Crystal record: NbNi6Si (P4/mmm)

NbNi6Si was built from VNi6Si (P4/mmm; itself a constructed crystal) by replacing V by Nb.

Method
The geometry is from PBEsol (Quantum ESPRESSO, 50 Ry cutoff) under symmetry constraints. Values from the machine-learned potential PET-OMat-S and r2SCAN (VASP) follow a separate relaxation.

Computing times, on virtual CPUs of a shared Intel Xeon server
Method | k-points | One run
PBEsol (Quantum ESPRESSO) | 11×11×6 | 96 s on 8 CPUs
r2SCAN (VASP) | 11×11×6 | not given
MS0 (VASP) | 11×11×6 | not given
PET-OMat-S | n/a | under 1 s on 1 CPU
One run is the wall time to compute the 8-atom cell from scratch, at fixed geometry with those k-points, plus any analysis of its bands, orbitals and charges, which differs between methods.

The properties listed below are for a state with no moment on Ni. The density of states is a broadened average over interpolated bands, and can be 20% or more from the value at the Fermi level itself.

Structure
The crystal is tetragonal, P4/mmm (No. 123), with a = 3.568 Å, c = 7.008 Å. Its sites are Si 1b (0, 0, 1/2); Nb 1a (0, 0, 0); Ni 1c (1/2, 1/2, 0), 1d (1/2, 1/2, 1/2), 4i (0, 1/2, 0.260).

Properties
Property | PBEsol | PET-OMat-S | r2SCAN
Formation energy (eV/atom) | −0.387 | −0.337 | −0.332
Volume per atom (Å³) | 11.15 | 11.57 | 11.25
Bulk modulus (GPa) | n/a | 214 | n/a
Density of states at E_F (states/eV per atom) | 0.59 | n/a | 0.56

It has no band gap in PBEsol, and the states at the Fermi level are mainly Ni d.

Stability
At 0 K, PET-OMat-S finds no imaginary vibration in a supercell of 32 atoms.